Relaxed structures from a DFT study of V on Si's site at the C core of the basal 30° Shockley partial in SiC (P63mc)

They can include metastable forms and reference structures, such as a clean host or a free molecule. Learned potentials proposed many of the starting structures, and made any amorphous part.

The defect in the dipole's cell (C448Si447V, charge -2, net moment 1 μB), relaxed in r2SCAN:
896
Lattice="19.1785 -20.1684 -0.681 18.2296 20.1684 0.7312 0 0 12.3107" pbc="T T T"
Si 20.817 -2.199 0.128
C 15.393 -0.33 0.063
Si 11.779 0.263 0.099
C 17.265 -17.957 0.195
Si 20.834 -17.333 0.201
C 20.898 -5.353 0.24
Si 19.105 -4.728 0.225
C 19.055 -2.834 0.151
C 24.434 -2.8 0.184
Si 15.479 -2.217 0.178
Si 26.208 -2.137 0.197
C 15.55 -15.435 0.287
C 20.883 -15.44 0.254
Si 19.112 -14.809 0.263
C 19.139 -12.913 0.292
C 24.498 -12.922 0.32
Si 15.584 -12.286 0.324
Si 20.925 -12.29 0.294
C 15.592 -10.404 0.322
C 20.932 -10.397 0.304
Si 17.368 -9.77 0.301
Si 22.714 -9.763 0.326
C 17.362 -7.879 0.282
C 22.707 -7.86 0.319
Si 15.58 -7.256 0.295
Si 20.918 -7.244 0.283
C 15.561 -5.374 0.264
Si 13.775 -4.745 0.301
Si 24.474 -4.697 0.278
C 13.734 -2.858 0.253
C 13.805 -12.904 0.364
C 10.258 -10.391 0.425
C 26.287 -10.401 0.389
Si 12.036 -9.769 0.373
C 12.034 -7.891 0.352
Si 10.255 -7.27 0.412
Si 26.285 -7.213 0.394
C 10.254 -5.405 0.42
C 26.281 -5.299 0.36
Si 10.233 -2.249 0.446
Si 28.071 -9.769 0.455
C 28.067 -7.854 0.48
Si 8.484 -4.769 0.506
Si 29.895 -4.699 0.545
C 10.226 -0.465 0.495
C 31.672 -5.35 0.599
C 8.482 -2.91 0.568
C 29.938 -2.801 0.605
C 3.216 -2.844 0.67
Si 5.002 -2.212 0.655
Si 31.752 -2.192 0.692
Si 8.643 0.253 0.737
C 5.052 -0.321 0.763
C 31.876 -0.297 0.839
Si 3.318 0.314 0.785
Si 35.417 0.321 0.841
Si 30.141 0.344 0.911
C 3.417 2.206 0.882
C 8.817 2.149 1.027
C 30.2 2.242 1.026
Si 7.043 2.794 0.955
Si 33.738 2.846 0.964
C 7.08 4.698 1.009
Si 5.301 5.34 0.973
Si 7.112 7.859 1.047
Si 28.479 2.972 1.142
Si 10.698 5.3 1.136
Si 32.016 5.375 1.07
C 10.693 7.22 1.135
C 28.49 4.827 1.163
Si 26.71 5.422 1.24
C 26.708 7.297 1.231
Si 12.473 7.852 1.211
Si 28.488 7.908 1.172
C 12.466 9.757 1.219
Si 24.927 10.404 1.227
C 24.929 12.282 1.222
C 25 2.252 1.315
Si 12.521 2.775 1.349
C 12.501 4.686 1.263
C 23.184 4.753 1.321
Si 16.076 5.347 1.326
Si 21.404 5.373 1.341
C 16.054 7.246 1.284
C 21.385 7.265 1.309
Si 17.827 7.875 1.304
Si 23.154 7.899 1.284
C 17.818 9.765 1.294
C 23.15 9.776 1.266
Si 14.249 10.389 1.264
Si 19.597 10.4 1.293
C 14.253 12.292 1.284
C 19.603 12.292 1.301
Si 12.472 12.922 1.25
Si 17.828 12.915 1.31
Si 23.16 12.914 1.27
C 17.851 14.804 1.342
C 23.174 14.793 1.303
Si 16.081 15.438 1.341
Si 21.413 15.435 1.34
Si 25.074 0.353 1.436
C 14.352 2.188 1.42
C 19.711 2.216 1.425
Si 17.919 2.835 1.422
Si 23.224 2.865 1.37
C 17.868 4.726 1.356
C 16.128 17.334 1.403
Si 17.92 17.964 1.421
C 23.346 -0.297 1.524
Si 19.807 0.32 1.528
C 17.994 19.859 1.5
C 18.063 -0.321 1.563
Si 14.479 0.288 1.596
C 19.924 -17.958 1.726
Si 18.164 -17.328 1.743
C 16.396 -2.847 1.718
C 21.733 -2.823 1.69
Si 18.148 -2.209 1.676
Si 23.501 -2.182 1.687
C 12.748 -0.359 1.687
C 18.211 -15.438 1.797
Si 16.445 -14.805 1.825
Si 21.79 -14.814 1.803
C 21.815 -12.913 1.832
Si 18.251 -12.289 1.836
C 18.26 -10.402 1.839
Si 20.039 -9.768 1.839
C 14.7 -7.887 1.844
C 20.031 -7.872 1.824
Si 18.247 -7.252 1.814
C 18.227 -5.365 1.775
C 23.583 -5.335 1.819
Si 16.439 -4.737 1.784
Si 21.783 -4.718 1.773
C 27.207 -2.721 1.817
Si 12.839 -2.234 1.802
C 16.469 -12.913 1.855
Si 12.923 -12.274 1.913
Si 23.606 -12.295 1.856
C 12.928 -10.399 1.904
C 23.609 -10.395 1.873
Si 14.704 -9.772 1.865
Si 25.394 -9.761 1.918
C 25.388 -7.847 1.923
Si 12.919 -7.268 1.879
Si 23.598 -7.231 1.862
C 12.909 -5.396 1.861
Si 27.191 -4.655 1.905
Si 9.365 -9.77 1.972
C 9.363 -7.899 1.957
Si 7.59 -7.271 2.022
Si 28.965 -7.225 2.037
C 7.594 -5.405 2.048
Si 11.13 -4.771 1.951
C 11.105 -2.898 1.98
C 28.975 -5.317 2.053
Si 5.838 -4.744 2.109
Si 7.648 -2.237 2.133
Si 29.051 -2.16 2.145
Si 32.581 -4.723 2.162
C 5.861 -2.856 2.175
C 32.629 -2.825 2.23
Si 2.346 -2.206 2.221
Si 34.429 -2.201 2.269
C 2.405 -0.312 2.302
C 7.725 -0.349 2.273
Si 0.66 0.319 2.322
Si 5.982 0.291 2.313
Si 27.635 0.55 2.348
C 34.514 -0.306 2.368
Si 32.759 0.329 2.404
Si 4.336 2.823 2.442
C 29.273 -0.293 2.456
C 6.104 2.186 2.462
C 32.842 2.219 2.498
C 4.386 4.719 2.496
Si 9.77 2.721 2.626
Si 31.091 2.862 2.567
C 9.792 4.652 2.641
C 31.123 4.75 2.615
Si 8.001 5.307 2.57
C 8.008 7.225 2.592
C 27.62 2.369 2.705
Si 29.369 5.419 2.694
C 29.376 7.295 2.702
Si 9.794 7.848 2.661
C 9.787 9.758 2.685
Si 11.569 10.392 2.749
Si 25.852 2.919 2.824
C 25.828 4.791 2.797
Si 13.394 5.324 2.8
Si 24.054 5.398 2.844
C 13.377 7.232 2.764
C 18.722 7.256 2.85
C 24.043 7.281 2.821
Si 15.154 7.864 2.812
Si 20.494 7.885 2.846
Si 25.818 7.906 2.777
C 15.144 9.76 2.808
C 20.486 9.77 2.83
C 25.815 9.777 2.758
Si 16.925 10.394 2.83
Si 22.263 10.405 2.81
C 11.569 12.302 2.775
C 16.931 12.291 2.844
C 22.267 12.291 2.812
Si 15.153 12.915 2.833
Si 20.496 12.917 2.841
C 11.605 2.13 2.886
C 22.361 2.23 2.928
Si 15.241 2.82 2.943
Si 20.579 2.847 2.949
C 15.195 4.714 2.867
C 20.53 4.736 2.891
Si 18.746 5.36 2.888
C 15.176 14.808 2.865
C 20.515 14.801 2.873
Si 18.749 15.437 2.891
C 18.789 17.33 2.95
C 26.055 -0.247 2.99
Si 22.449 0.335 3.043
C 17.048 2.207 2.972
C 15.437 -0.335 3.128
C 20.707 -0.311 3.086
Si 17.165 0.31 3.086
C 19.056 -2.835 3.23
Si 20.816 -2.199 3.207
Si 11.772 0.228 3.23
C 17.264 -17.956 3.273
Si 20.831 -17.332 3.279
C 20.882 -15.44 3.332
Si 19.112 -14.809 3.341
C 15.572 -5.381 3.341
C 20.899 -5.354 3.319
Si 19.106 -4.729 3.303
C 13.764 -2.877 3.324
C 24.449 -2.787 3.26
Si 15.501 -2.222 3.25
Si 26.236 -2.118 3.28
C 15.55 -15.434 3.364
C 13.805 -12.905 3.441
C 19.139 -12.913 3.37
C 24.498 -12.923 3.397
Si 15.585 -12.288 3.401
Si 20.925 -12.29 3.372
C 15.594 -10.407 3.399
C 20.932 -10.398 3.382
Si 12.037 -9.775 3.45
Si 17.37 -9.772 3.379
Si 22.714 -9.765 3.404
C 12.035 -7.899 3.429
C 17.366 -7.882 3.359
C 22.706 -7.862 3.397
Si 15.585 -7.262 3.372
Si 20.919 -7.245 3.362
C 26.283 -5.299 3.436
Si 13.789 -4.76 3.376
Si 24.479 -4.69 3.355
C 10.256 -10.393 3.503
C 26.288 -10.403 3.467
Si 28.071 -9.769 3.533
Si 10.251 -7.29 3.485
Si 26.285 -7.213 3.471
C 10.247 -5.432 3.492
C 28.067 -7.854 3.557
Si 8.479 -4.788 3.583
Si 29.893 -4.701 3.628
C 8.474 -2.92 3.646
Si 10.238 -2.324 3.583
C 31.671 -5.35 3.677
C 3.209 -2.845 3.745
C 29.934 -2.803 3.695
Si 4.992 -2.217 3.73
Si 31.747 -2.188 3.777
C 5.043 -0.325 3.821
C 31.857 -0.293 3.935
Si 3.309 0.312 3.852
Si 8.578 0.252 3.855
Si 35.417 0.321 3.919
Si 30.101 0.352 4.007
C 3.415 2.205 3.96
Si 7.034 2.795 4.037
Si 33.737 2.846 4.041
C 10.213 -0.517 4.146
C 8.81 2.136 4.102
C 30.203 2.24 4.11
C 7.08 4.695 4.087
Si 5.3 5.339 4.051
Si 32.017 5.375 4.147
Si 7.112 7.857 4.125
Si 28.474 2.928 4.229
C 28.485 4.802 4.245
Si 10.698 5.29 4.205
C 10.692 7.213 4.208
Si 28.486 7.908 4.249
C 12.505 4.685 4.329
Si 26.711 5.416 4.318
C 26.709 7.293 4.309
Si 12.473 7.85 4.286
C 12.465 9.755 4.296
C 23.149 9.775 4.343
Si 14.248 10.388 4.341
Si 24.927 10.401 4.304
C 24.928 12.278 4.299
Si 12.472 12.922 4.328
Si 23.159 12.912 4.347
C 25 2.261 4.389
Si 12.533 2.781 4.412
Si 23.225 2.866 4.445
C 17.869 4.726 4.434
C 23.183 4.753 4.398
Si 16.077 5.347 4.403
Si 21.404 5.373 4.419
C 16.054 7.246 4.362
C 21.384 7.265 4.387
Si 17.828 7.875 4.382
Si 23.153 7.898 4.361
C 17.818 9.765 4.371
Si 19.597 10.399 4.371
C 14.253 12.291 4.362
C 19.603 12.292 4.379
Si 17.828 12.915 4.388
C 17.85 14.804 4.42
C 23.171 14.791 4.377
Si 16.081 15.438 4.419
Si 21.41 15.433 4.416
Si 25.113 0.37 4.497
C 14.364 2.189 4.487
C 19.713 2.216 4.503
Si 17.921 2.835 4.5
C 16.127 17.333 4.48
Si 17.919 17.964 4.498
C 18.066 -0.321 4.647
C 23.365 -0.289 4.585
Si 14.539 0.29 4.641
Si 19.809 0.32 4.61
C 17.991 19.859 4.579
C 12.848 -0.372 4.709
C 19.924 -17.958 4.805
Si 18.164 -17.329 4.821
Si 21.784 -4.717 4.85
C 16.401 -2.847 4.8
C 21.736 -2.82 4.767
Si 18.152 -2.209 4.757
Si 23.506 -2.174 4.76
C 18.212 -15.439 4.875
Si 16.445 -14.805 4.904
Si 21.79 -14.814 4.882
C 16.469 -12.913 4.933
C 21.816 -12.914 4.91
Si 18.251 -12.29 4.914
Si 23.607 -12.297 4.935
C 18.26 -10.403 4.918
Si 14.708 -9.778 4.943
Si 20.039 -9.769 4.918
C 14.709 -7.898 4.921
C 20.032 -7.873 4.902
Si 18.248 -7.253 4.892
Si 23.598 -7.231 4.938
C 12.933 -5.428 4.936
C 18.229 -5.366 4.854
C 23.584 -5.335 4.893
Si 16.442 -4.739 4.864
C 27.198 -2.731 4.898
Si 12.877 -2.264 4.861
Si 12.924 -12.274 4.99
C 12.93 -10.401 4.982
C 23.61 -10.397 4.951
Si 25.394 -9.762 4.996
C 9.362 -7.903 5.037
C 25.389 -7.847 5
Si 12.931 -7.288 4.956
Si 11.155 -4.841 5.011
Si 27.189 -4.659 4.983
C 11.173 -3.017 5.009
Si 9.364 -9.774 5.051
Si 7.588 -7.277 5.1
Si 28.965 -7.227 5.115
C 7.589 -5.411 5.124
C 28.973 -5.321 5.132
Si 5.831 -4.753 5.186
Si 32.582 -4.724 5.239
C 5.84 -2.871 5.249
Si 7.609 -2.248 5.202
Si 29.021 -2.148 5.224
C 32.634 -2.828 5.306
Si 2.346 -2.207 5.299
Si 34.432 -2.201 5.346
C 7.611 -0.361 5.3
C 2.409 -0.313 5.379
C 34.522 -0.306 5.444
Si 0.661 0.318 5.4
Si 5.925 0.293 5.387
C 29.16 -0.263 5.517
Si 32.771 0.331 5.474
C 6.097 2.185 5.541
Si 4.334 2.826 5.522
C 32.845 2.221 5.575
Si 31.095 2.864 5.642
C 4.386 4.72 5.574
Si 8.005 5.301 5.648
Si 9.797 2.721 5.702
C 9.799 4.648 5.713
C 31.125 4.751 5.692
C 8.009 7.221 5.67
Si 9.794 7.845 5.737
C 27.591 2.373 5.779
Si 29.371 5.422 5.764
C 13.377 7.231 5.839
C 29.377 7.296 5.777
C 9.787 9.756 5.761
C 25.815 9.775 5.836
Si 11.569 10.39 5.826
C 10.247 -0.527 5.906
C 11.646 2.15 5.948
Si 25.837 2.929 5.899
C 15.195 4.714 5.943
C 25.822 4.797 5.877
Si 13.394 5.324 5.876
Si 24.05 5.401 5.922
C 18.722 7.255 5.928
C 24.041 7.283 5.898
Si 15.154 7.863 5.889
Si 20.493 7.885 5.924
Si 25.817 7.905 5.854
C 15.144 9.759 5.886
C 20.486 9.77 5.908
Si 16.925 10.393 5.908
Si 22.263 10.404 5.888
C 11.569 12.301 5.852
C 16.931 12.29 5.922
C 22.267 12.289 5.889
Si 15.153 12.914 5.911
Si 20.496 12.916 5.919
C 15.177 14.806 5.942
C 25.949 -0.285 6.046
C 17.048 2.207 6.049
C 22.364 2.23 6.006
Si 15.242 2.82 6.02
Si 20.581 2.847 6.028
C 20.531 4.736 5.97
Si 18.746 5.36 5.966
C 20.514 14.801 5.951
Si 18.749 15.437 5.969
C 18.788 17.33 6.027
Si 22.46 0.336 6.113
Si 27.59 0.554 6.142
C 15.43 -0.333 6.21
C 20.714 -0.311 6.165
Si 11.882 0.252 6.167
Si 17.162 0.31 6.169
C 19.058 -2.834 6.31
C 24.433 -2.8 6.339
Si 15.501 -2.22 6.331
Si 20.819 -2.199 6.286
C 17.264 -17.957 6.351
Si 20.834 -17.333 6.358
C 15.549 -15.435 6.443
C 20.884 -15.441 6.41
Si 19.113 -14.809 6.419
C 19.139 -12.913 6.448
C 17.366 -7.882 6.438
Si 20.919 -7.244 6.439
C 15.571 -5.38 6.419
C 20.899 -5.354 6.396
Si 19.106 -4.728 6.382
Si 24.473 -4.697 6.434
C 13.762 -2.873 6.406
Si 26.208 -2.137 6.352
C 13.804 -12.905 6.52
C 24.502 -12.928 6.475
Si 15.584 -12.288 6.481
Si 20.926 -12.291 6.45
C 15.594 -10.407 6.479
C 20.932 -10.398 6.46
C 26.288 -10.404 6.544
Si 12.037 -9.776 6.529
Si 17.37 -9.772 6.457
Si 22.715 -9.764 6.482
C 12.036 -7.901 6.508
C 22.707 -7.861 6.474
Si 15.585 -7.262 6.45
Si 26.285 -7.213 6.55
C 26.281 -5.299 6.515
Si 13.788 -4.76 6.455
Si 10.262 -2.331 6.49
C 10.257 -10.394 6.583
Si 28.071 -9.771 6.61
C 28.066 -7.855 6.635
Si 10.252 -7.293 6.566
C 10.251 -5.437 6.565
Si 8.485 -4.788 6.649
Si 29.895 -4.7 6.701
C 8.493 -2.922 6.686
C 31.672 -5.351 6.754
C 3.208 -2.847 6.823
C 29.938 -2.801 6.76
Si 4.991 -2.219 6.811
Si 31.752 -2.192 6.847
Si 8.656 0.211 6.782
C 5.035 -0.328 6.907
Si 3.309 0.311 6.937
C 31.877 -0.297 6.994
Si 35.416 0.321 6.998
C 3.418 2.204 7.04
Si 30.141 0.344 7.067
Si 7.059 2.77 7.112
Si 33.737 2.845 7.12
Si 5.308 5.33 7.129
C 8.851 2.101 7.166
C 30.2 2.242 7.182
C 7.092 4.68 7.163
Si 32.016 5.375 7.226
Si 7.114 7.855 7.203
Si 28.479 2.972 7.298
C 28.49 4.827 7.319
Si 10.699 5.292 7.285
C 10.692 7.214 7.284
Si 28.487 7.906 7.328
C 12.506 4.692 7.407
Si 26.709 5.421 7.396
C 16.053 7.246 7.44
C 26.708 7.296 7.387
Si 12.473 7.849 7.363
Si 23.154 7.898 7.44
C 12.465 9.754 7.374
C 17.818 9.765 7.449
C 23.149 9.775 7.422
Si 14.248 10.388 7.419
Si 19.597 10.399 7.449
Si 24.927 10.401 7.384
C 14.253 12.291 7.439
C 24.928 12.278 7.379
Si 12.472 12.921 7.406
Si 23.159 12.91 7.426
C 25 2.252 7.471
Si 12.537 2.793 7.493
Si 23.224 2.865 7.526
C 17.867 4.726 7.513
C 23.183 4.753 7.477
Si 16.075 5.346 7.482
Si 21.404 5.373 7.497
C 21.384 7.264 7.465
Si 17.827 7.875 7.46
C 19.603 12.292 7.457
Si 17.828 12.915 7.466
C 17.85 14.804 7.498
C 23.17 14.786 7.456
Si 16.081 15.438 7.497
Si 21.409 15.432 7.495
Si 25.074 0.353 7.592
C 14.361 2.193 7.563
C 19.71 2.216 7.581
Si 17.918 2.835 7.579
C 16.127 17.333 7.559
Si 17.919 17.964 7.578
C 18.061 -0.32 7.727
C 23.346 -0.297 7.681
Si 14.495 0.295 7.713
Si 19.806 0.32 7.688
C 17.992 19.859 7.659
C 21.733 -2.823 7.848
Si 18.148 -2.209 7.837
Si 23.502 -2.182 7.843
C 12.763 -0.353 7.759
C 19.926 -17.959 7.882
Si 18.165 -17.329 7.899
C 18.227 -5.365 7.932
Si 16.439 -4.736 7.943
Si 21.783 -4.718 7.929
C 16.395 -2.844 7.881
Si 12.842 -2.239 7.929
C 18.212 -15.439 7.952
Si 16.445 -14.805 7.981
Si 21.795 -14.818 7.958
C 16.47 -12.913 8.011
C 21.818 -12.916 7.987
Si 18.251 -12.29 7.992
Si 23.608 -12.297 8.011
C 18.26 -10.402 7.996
C 23.61 -10.397 8.027
Si 14.704 -9.772 8.021
Si 20.039 -9.768 7.995
C 14.701 -7.888 7.999
C 20.031 -7.872 7.98
Si 12.92 -7.271 8.034
Si 18.247 -7.251 7.97
Si 23.598 -7.231 8.018
C 12.912 -5.399 8.012
C 23.583 -5.335 7.975
C 11.114 -2.915 8.05
C 27.207 -2.721 7.972
Si 12.923 -12.274 8.07
C 12.928 -10.399 8.062
Si 9.365 -9.77 8.131
Si 25.394 -9.762 8.073
C 9.364 -7.898 8.118
C 25.388 -7.848 8.078
Si 11.133 -4.783 8.074
Si 27.191 -4.655 8.06
Si 7.591 -7.27 8.178
Si 28.966 -7.226 8.192
C 7.596 -5.401 8.2
C 28.975 -5.318 8.208
Si 5.835 -4.751 8.262
Si 32.581 -4.723 8.317
C 5.855 -2.874 8.319
Si 7.641 -2.253 8.252
Si 29.051 -2.16 8.301
C 7.705 -0.412 8.257
C 32.629 -2.825 8.385
Si 2.349 -2.208 8.378
Si 34.429 -2.201 8.425
Si 6.014 0.276 8.438
C 2.411 -0.314 8.46
C 34.514 -0.306 8.525
Si 0.664 0.318 8.479
Si 27.635 0.55 8.503
C 29.273 -0.293 8.611
Si 32.759 0.329 8.56
C 6.126 2.173 8.618
Si 4.353 2.814 8.598
C 32.842 2.219 8.654
Si 31.091 2.862 8.723
C 4.393 4.713 8.651
Si 8.006 5.299 8.727
C 8.009 7.221 8.747
Si 9.798 2.708 8.795
C 9.799 4.649 8.789
C 31.123 4.75 8.771
Si 9.794 7.845 8.814
C 9.787 9.756 8.839
C 27.62 2.369 8.861
Si 29.369 5.419 8.85
C 13.376 7.232 8.919
C 29.376 7.295 8.859
Si 25.818 7.906 8.933
C 25.816 9.777 8.915
Si 11.569 10.39 8.904
C 11.569 12.301 8.93
C 11.647 2.165 9.025
Si 25.852 2.919 8.98
C 15.192 4.714 9.022
C 20.529 4.736 9.048
C 25.828 4.791 8.953
Si 13.391 5.325 8.958
Si 18.744 5.36 9.044
Si 24.054 5.398 9
C 18.722 7.255 9.006
C 24.043 7.282 8.976
Si 15.153 7.863 8.967
Si 20.493 7.885 9.002
C 15.144 9.759 8.964
C 20.486 9.77 8.986
Si 16.925 10.393 8.986
Si 22.263 10.404 8.966
C 16.931 12.291 9
C 22.267 12.289 8.969
Si 15.153 12.914 8.988
Si 20.497 12.916 8.997
C 15.176 14.807 9.02
C 20.515 14.801 9.03
Si 18.75 15.436 9.047
C 26.056 -0.247 9.146
C 17.041 2.206 9.128
C 22.359 2.23 9.084
Si 15.236 2.819 9.102
Si 20.577 2.847 9.106
C 18.791 17.329 9.106
C 20.704 -0.312 9.245
Si 17.141 0.31 9.245
Si 22.447 0.335 9.2
C 15.394 -0.329 9.286
Si 11.84 0.272 9.272
C 17.265 -17.957 9.428
Si 20.838 -17.336 9.433
C 19.053 -2.834 9.389
C 24.45 -2.788 9.416
Si 15.48 -2.216 9.407
Si 20.814 -2.199 9.365
Si 26.236 -2.118 9.436
C 10.278 -0.527 9.436
C 15.55 -15.434 9.52
C 20.885 -15.442 9.487
Si 19.114 -14.81 9.496
C 19.14 -12.914 9.526
Si 20.926 -12.291 9.527
C 20.932 -10.398 9.537
Si 17.368 -9.77 9.535
C 17.362 -7.878 9.515
Si 15.58 -7.256 9.528
Si 20.918 -7.244 9.517
C 15.561 -5.373 9.496
C 20.897 -5.354 9.475
Si 13.775 -4.745 9.533
Si 19.104 -4.728 9.46
Si 24.48 -4.69 9.511
C 13.734 -2.857 9.48
C 13.806 -12.904 9.597
C 24.498 -12.923 9.553
Si 15.584 -12.287 9.558
C 15.592 -10.404 9.556
C 26.288 -10.402 9.621
Si 12.036 -9.769 9.607
Si 22.714 -9.764 9.559
C 12.033 -7.89 9.585
C 22.706 -7.862 9.552
Si 10.254 -7.269 9.642
Si 26.286 -7.213 9.626
C 10.252 -5.402 9.642
C 26.283 -5.299 9.591
Si 10.245 -2.302 9.635
C 10.257 -10.39 9.661
Si 28.071 -9.77 9.688
C 28.067 -7.855 9.712
Si 8.479 -4.767 9.736
C 31.671 -5.351 9.832
Si 29.893 -4.701 9.783
C 8.473 -2.897 9.787
C 3.218 -2.845 9.9
C 29.934 -2.803 9.85
Si 5.009 -2.219 9.883
Si 31.747 -2.188 9.932
C 5.077 -0.328 9.966
V 8.723 0.211 9.981
Si 3.333 0.309 10.003
C 31.857 -0.294 10.091
Si 35.42 0.321 10.075
C 3.424 2.202 10.113
Si 30.1 0.352 10.162
Si 7.066 2.783 10.197
Si 33.738 2.846 10.196
C 7.082 4.696 10.244
Si 5.305 5.338 10.207
C 8.859 2.21 10.3
C 30.203 2.24 10.266
Si 32.017 5.375 10.303
Si 7.112 7.856 10.28
Si 28.474 2.929 10.385
C 28.485 4.803 10.4
Si 10.696 5.293 10.366
C 10.691 7.216 10.363
Si 12.472 7.849 10.443
Si 28.487 7.91 10.406
C 25 2.262 10.545
C 12.503 4.692 10.49
Si 26.712 5.417 10.474
C 16.052 7.245 10.518
C 21.385 7.265 10.542
C 26.71 7.295 10.465
Si 17.826 7.875 10.538
Si 23.154 7.899 10.517
C 12.465 9.755 10.452
C 17.818 9.765 10.527
C 23.15 9.776 10.499
Si 14.248 10.388 10.497
Si 19.597 10.399 10.527
Si 24.928 10.405 10.461
C 14.253 12.291 10.517
C 19.603 12.292 10.535
C 24.93 12.282 10.456
Si 12.472 12.922 10.484
Si 17.828 12.915 10.544
Si 23.16 12.912 10.504
C 23.174 14.789 10.535
C 14.355 2.194 10.647
Si 12.528 2.789 10.58
Si 23.225 2.866 10.601
C 17.866 4.725 10.591
C 23.183 4.754 10.554
Si 16.073 5.345 10.561
Si 21.404 5.374 10.574
C 17.851 14.804 10.576
Si 16.081 15.438 10.575
Si 21.414 15.434 10.572
C 16.129 17.333 10.636
C 23.366 -0.289 10.74
Si 25.113 0.37 10.652
C 19.707 2.215 10.659
Si 17.914 2.834 10.658
Si 17.921 17.964 10.655
C 17.995 19.859 10.736
C 18.048 -0.32 10.803
Si 14.474 0.295 10.813
Si 19.797 0.319 10.765
C 21.737 -2.82 10.922
Si 18.14 -2.209 10.912
Si 23.506 -2.174 10.915
C 12.749 -0.34 10.881
C 19.928 -17.959 10.958
Si 18.166 -17.33 10.976
C 18.213 -15.44 11.029
Si 21.791 -14.814 11.036
Si 18.245 -7.25 11.048
C 18.223 -5.363 11.01
C 23.584 -5.335 11.049
Si 16.433 -4.734 11.02
Si 21.784 -4.716 11.005
C 16.384 -2.842 10.956
Si 12.828 -2.224 11.022
Si 16.445 -14.805 11.059
C 16.469 -12.913 11.088
C 21.815 -12.913 11.065
Si 12.924 -12.271 11.146
Si 18.251 -12.289 11.069
Si 23.606 -12.295 11.089
C 12.928 -10.396 11.138
C 18.259 -10.401 11.073
C 23.609 -10.395 11.105
Si 14.704 -9.77 11.098
Si 20.038 -9.768 11.072
C 14.699 -7.886 11.076
C 20.03 -7.871 11.057
Si 12.919 -7.265 11.112
Si 23.598 -7.231 11.093
C 12.91 -5.395 11.092
Si 27.189 -4.659 11.138
C 27.198 -2.731 11.053
Si 9.367 -9.764 11.207
Si 25.394 -9.761 11.15
C 9.366 -7.888 11.194
C 25.389 -7.847 11.155
Si 11.133 -4.77 11.173
C 11.111 -2.915 11.178
Si 7.591 -7.266 11.256
Si 28.965 -7.227 11.27
C 7.596 -5.398 11.282
C 28.973 -5.321 11.287
Si 5.837 -4.745 11.342
Si 32.583 -4.724 11.394
C 5.854 -2.865 11.405
Si 7.633 -2.226 11.379
Si 29.021 -2.148 11.379
C 32.634 -2.828 11.461
Si 2.355 -2.207 11.454
Si 34.432 -2.201 11.501
C 2.425 -0.312 11.533
Si 5.959 0.292 11.542
C 7.63 -0.381 11.57
C 34.522 -0.306 11.599
Si 0.671 0.317 11.554
Si 32.771 0.331 11.629
C 29.16 -0.263 11.672
C 6.102 2.189 11.695
C 32.845 2.221 11.73
Si 4.341 2.825 11.674
C 4.386 4.721 11.729
Si 31.095 2.864 11.797
C 31.125 4.751 11.847
Si 8.005 5.309 11.805
C 8.007 7.228 11.826
C 27.591 2.373 11.934
Si 9.795 2.747 11.878
C 9.8 4.675 11.886
Si 29.371 5.422 11.919
C 29.377 7.297 11.933
Si 9.794 7.846 11.894
C 9.787 9.757 11.917
C 25.822 4.798 12.032
Si 13.389 5.322 12.038
C 13.375 7.231 11.998
Si 15.152 7.863 12.046
Si 25.818 7.908 12.009
C 15.144 9.759 12.042
C 25.817 9.78 11.991
Si 11.569 10.391 11.982
Si 22.263 10.405 12.044
C 11.569 12.301 12.008
C 22.268 12.291 12.046
C 11.629 2.166 12.116
Si 25.837 2.93 12.054
C 15.191 4.713 12.102
C 20.53 4.736 12.124
Si 18.745 5.36 12.121
Si 24.051 5.402 12.077
C 18.722 7.255 12.083
C 24.043 7.285 12.054
Si 20.494 7.885 12.079
C 20.486 9.77 12.064
Si 16.925 10.393 12.063
C 16.931 12.29 12.077
Si 15.153 12.914 12.066
Si 20.497 12.917 12.074
C 15.177 14.807 12.098
C 20.517 14.802 12.107
Si 18.751 15.437 12.124
C 25.949 -0.285 12.201
C 17.039 2.206 12.208
C 22.363 2.23 12.161
Si 15.232 2.817 12.182
Si 20.579 2.847 12.182
C 18.794 17.331 12.183
C 20.712 -0.311 12.316
Si 17.138 0.309 12.326
Si 22.458 0.335 12.266
Si 27.59 0.554 12.297
